Relaxed structures: Fm-3m TiN(100) on I4/mmm Sr3Ti2O7(001)

8 cells of TiN(100) on 5 of Sr3Ti2O7(001), with [010] along [2-10]; the film is strained by +2.9% and +2.9% in the plane and −0.9% along its normal. The learned potential PET-MAD placed the film on the substrate, for up to three pairs of terminations. DFT then relaxed up to 6 Å on each side of the interface, with the rest of the substrate held and the rest of the film rigid, and the same atoms of each slab alone.

The interface (48 N, 70 O, 30 Sr and 68 Ti atoms), relaxed in r2SCAN+rVV10:
216
Lattice="3.896 7.7921 0 -7.7921 3.896 0 0 0 44.8" pbc="T T F"
O -3.9 3.893 6.884
O -0.004 3.893 6.884
O -3.9 7.789 6.884
O -0.004 7.789 6.884
O 3.892 7.789 6.884
Sr -1.94 1.952 7.084
Sr -5.836 5.848 7.084
Sr -1.94 5.848 7.084
Sr 1.956 5.848 7.084
Sr -1.94 9.744 7.084
O -0.001 1.946 8.832
Ti -7.787 3.898 8.793
O -5.845 3.894 8.832
Ti -3.891 3.898 8.793
O -1.949 3.894 8.832
Ti 0.005 3.898 8.793
O 1.947 3.894 8.832
O -3.897 5.842 8.832
O -0.001 5.842 8.832
Ti -3.891 7.794 8.793
O -1.949 7.79 8.832
Ti 0.005 7.794 8.793
O 1.947 7.79 8.832
O -3.897 9.738 8.832
O -0.001 9.738 8.832
Sr -1.943 1.949 10.815
O -3.898 3.894 10.8
O -0.002 3.894 10.8
Sr -5.839 5.845 10.815
Sr -1.943 5.845 10.815
Sr 1.953 5.845 10.815
O -3.898 7.79 10.8
O -0.002 7.79 10.8
O 3.894 7.79 10.8
Sr -1.943 9.741 10.815
O -3.896 1.948 12.74
O 0 1.948 12.74
O -5.844 3.896 12.74
O -1.948 3.896 12.74
O 1.948 3.896 12.74
O -3.896 5.844 12.74
O 0 5.844 12.74
O -1.948 7.792 12.74
O 1.948 7.792 12.74
O -3.896 9.74 12.74
Ti 0 0 12.769
Ti -3.896 3.896 12.769
Ti 0 3.896 12.769
Ti -3.896 7.792 12.769
Ti 0 7.792 12.769
Sr -1.948 1.948 14.538
Sr -5.844 5.844 14.538
Sr -1.948 5.844 14.538
Sr 1.948 5.844 14.538
Sr -1.948 9.74 14.538
O 0 0 14.726
O -3.896 3.896 14.726
O 0 3.896 14.726
O -3.896 7.792 14.726
O 0 7.792 14.726
O -1.948 1.948 17.013
O -5.844 5.844 17.013
O -1.948 5.844 17.013
O 1.948 5.844 17.013
O -1.948 9.74 17.013
Sr 0 0 17.201
Sr -3.896 3.896 17.201
Sr 0 3.896 17.201
Sr -3.896 7.792 17.201
Sr 0 7.792 17.201
O -3.896 1.948 18.999
Ti -1.948 1.948 18.97
O 0 1.948 18.999
O -5.844 3.896 18.999
O -1.948 3.896 18.999
O 1.948 3.896 18.999
Ti -5.844 5.844 18.97
O -3.896 5.844 18.999
Ti -1.948 5.844 18.97
O 0 5.844 18.999
Ti 1.948 5.844 18.97
O -1.948 7.792 18.999
O 1.948 7.792 18.999
O -3.896 9.74 18.999
Ti -1.948 9.74 18.97
Sr -7.712 3.908 20.938
Sr -3.925 3.941 20.947
Sr -0.001 3.897 20.941
Sr -3.866 7.751 20.948
Sr -0.078 7.783 20.941
O -1.934 9.739 20.945
O -1.977 1.95 20.973
O -1.95 5.82 20.98
O 1.947 5.832 20.963
O -5.842 5.901 20.972
Ti -1.967 1.937 22.814
Ti 1.967 5.844 22.8
O -0.06 1.978 22.901
O -5.817 3.932 22.856
O 0.057 5.814 22.92
O 1.945 7.784 22.928
O 0.002 9.716 22.938
O -3.9 9.753 22.862
O -1.997 3.844 23.003
Ti -1.958 5.837 23.036
Ti -5.839 5.858 23.024
O -5.811 7.84 23.004
O -1.951 7.796 22.952
Ti -1.944 9.754 22.95
O -3.899 5.861 23.061
Sr -0.05 0.06 24.684
Sr -3.966 3.763 24.705
Sr -0.009 3.864 24.7
Sr 0.099 7.686 24.691
Sr -3.851 7.988 24.702
O -2.014 9.902 24.831
O -1.723 5.788 24.857
O -6.098 5.875 24.876
O -2.113 1.723 25.195
O 2.205 5.979 25.194
Ti -2.225 1.644 27.141
Ti 2.292 6.016 27.155
N -0.261 0.417 27.305
N 1.558 4.177 27.347
N 0.495 7.104 27.314
N -4.209 2.339 27.358
N -1.351 3.388 27.355
N -5.15 5.18 27.446
N -3.315 9.04 27.377
Ti 0.864 2.197 27.476
Ti -6.159 3.116 27.505
N -2.373 6.232 27.511
Ti -0.568 5.282 27.579
Ti -1.394 8.095 27.604
Ti -3.304 4.356 27.673
Ti -4.195 7.128 27.67
Ti -0.439 0.325 29.422
N -2.292 1.337 29.396
N 2.524 6.196 29.393
Ti -4.208 2.244 29.519
N 0.618 2.276 29.474
N -6.214 3.248 29.482
Ti -1.284 3.176 29.525
Ti 1.534 4.298 29.515
N -0.381 5.235 29.519
Ti 0.725 7.223 29.48
N -1.344 8.148 29.521
Ti -3.384 9.225 29.516
N -3.288 4.255 29.565
Ti -5.335 5.156 29.565
Ti -2.266 6.218 29.616
N -4.266 7.168 29.56
N -0.384 0.348 31.566
Ti -2.341 1.371 31.563
N -4.255 2.294 31.61
Ti 0.642 2.34 31.557
Ti -6.179 3.235 31.555
N -1.335 3.26 31.603
Ti -3.303 4.25 31.613
N 1.573 4.255 31.606
N -5.248 5.215 31.628
Ti -0.383 5.197 31.575
Ti 2.527 6.152 31.561
Ti -4.268 7.176 31.614
N 0.618 7.179 31.58
Ti -1.344 8.156 31.58
N -3.305 9.127 31.605
N -2.318 6.199 31.657
Ti -0.372 0.351 33.688
N -2.317 1.326 33.664
Ti -4.269 2.299 33.688
N 0.605 2.3 33.664
N -6.213 3.274 33.664
Ti -1.347 3.273 33.688
N -3.291 4.248 33.664
Ti 1.575 4.247 33.688
Ti -5.243 5.221 33.688
N -0.369 5.222 33.664
Ti -2.321 6.195 33.688
N 2.553 6.196 33.664
N -4.265 7.17 33.664
Ti 0.601 7.169 33.688
N -1.343 8.144 33.664
Ti -3.295 9.117 33.688
N -0.369 0.351 35.772
Ti -2.318 1.324 35.752
N -4.265 2.299 35.772
Ti 0.603 2.298 35.752
Ti -6.215 3.272 35.752
N -1.343 3.273 35.772
Ti -3.292 4.246 35.752
N 1.579 4.247 35.772
N -5.239 5.221 35.772
Ti -0.37 5.22 35.752
N -2.317 6.195 35.772
Ti 2.551 6.194 35.752
Ti -4.267 7.168 35.752
N 0.605 7.169 35.772
Ti -1.345 8.142 35.752
N -3.291 9.117 35.772
Ti -0.369 0.35 37.725
Ti -4.265 2.298 37.725
Ti -1.343 3.272 37.725
Ti 1.579 4.246 37.725
Ti -5.239 5.22 37.725
Ti -2.317 6.194 37.725
Ti 0.605 7.168 37.725
Ti -3.291 9.116 37.725
N -2.315 1.326 37.88
N 0.607 2.3 37.88
N -6.211 3.274 37.88
N -3.289 4.248 37.88
N -0.367 5.222 37.88
N 2.555 6.196 37.88
N -4.263 7.17 37.88
N -1.341 8.144 37.88

The strained slab of Fm-3m TiN(100) alone (48 N and 48 Ti atoms), relaxed in r2SCAN+rVV10:
96
Lattice="3.896 7.7921 0 -7.7921 3.896 0 0 0 24" pbc="T T F"
N -0.387 0.377 6.761
N -4.256 2.312 6.76
N -1.355 3.279 6.76
N 1.588 4.26 6.761
N -5.237 5.254 6.761
N -2.335 6.221 6.76
N 0.607 7.202 6.76
N -3.303 9.123 6.76
Ti -2.322 1.345 6.923
Ti 0.6 2.318 6.906
Ti -6.217 3.292 6.89
Ti -3.296 4.266 6.907
Ti -0.374 5.241 6.89
Ti 2.548 6.215 6.907
Ti -4.269 7.189 6.922
Ti -1.347 8.163 6.906
Ti -0.306 0.339 8.899
N -2.322 1.345 8.855
N 0.6 2.318 8.859
Ti -4.336 2.35 8.899
N -6.218 3.293 8.857
Ti -1.313 3.358 8.899
N -3.296 4.266 8.858
Ti 1.508 4.298 8.899
Ti -5.278 5.176 8.899
N -0.374 5.241 8.857
Ti -2.255 6.183 8.899
N 2.548 6.215 8.858
Ti 0.566 7.123 8.899
N -4.269 7.189 8.855
N -1.347 8.163 8.859
Ti -3.262 9.202 8.899
Ti 0.6 2.318 10.944
Ti -6.217 3.292 10.937
Ti -3.295 4.266 10.945
Ti -0.373 5.241 10.937
Ti 2.549 6.215 10.945
Ti -1.347 8.163 10.944
N -0.385 0.376 10.979
Ti -2.322 1.345 10.958
N -4.258 2.313 10.979
N -1.354 3.281 10.979
N 1.586 4.261 10.979
N -5.237 5.252 10.979
N -2.333 6.22 10.979
Ti -4.269 7.189 10.958
N 0.607 7.2 10.979
N -3.302 9.125 10.979
N -2.319 1.345 13.033
N 0.603 2.319 13.033
N -6.215 3.293 13.033
N -3.293 4.267 13.033
N -0.371 5.241 13.033
N 2.551 6.215 13.033
N -4.267 7.189 13.033
N -1.345 8.163 13.033
Ti -0.375 0.37 13.057
Ti -4.271 2.318 13.057
Ti -1.349 3.292 13.057
Ti 1.573 4.266 13.057
Ti -5.245 5.24 13.057
Ti -2.323 6.214 13.057
Ti 0.599 7.188 13.057
Ti -3.297 9.136 13.057
N -0.372 0.37 15.141
Ti -2.321 1.343 15.121
N -4.268 2.318 15.141
Ti 0.601 2.317 15.121
Ti -6.217 3.291 15.121
N -1.346 3.292 15.141
Ti -3.295 4.265 15.121
N 1.576 4.266 15.141
N -5.242 5.24 15.141
Ti -0.373 5.239 15.121
N -2.32 6.214 15.141
Ti 2.549 6.213 15.121
Ti -4.269 7.187 15.121
N 0.602 7.188 15.141
Ti -1.347 8.161 15.121
N -3.294 9.136 15.141
Ti -0.371 0.369 17.094
Ti -4.267 2.317 17.094
Ti -1.345 3.291 17.094
Ti 1.577 4.265 17.094
Ti -5.241 5.239 17.094
Ti -2.319 6.213 17.094
Ti 0.603 7.187 17.094
Ti -3.293 9.135 17.094
N -2.317 1.345 17.249
N 0.605 2.319 17.249
N -6.213 3.293 17.249
N -3.291 4.267 17.249
N -0.369 5.241 17.249
N 2.553 6.215 17.249
N -4.265 7.189 17.249
N -1.343 8.163 17.249
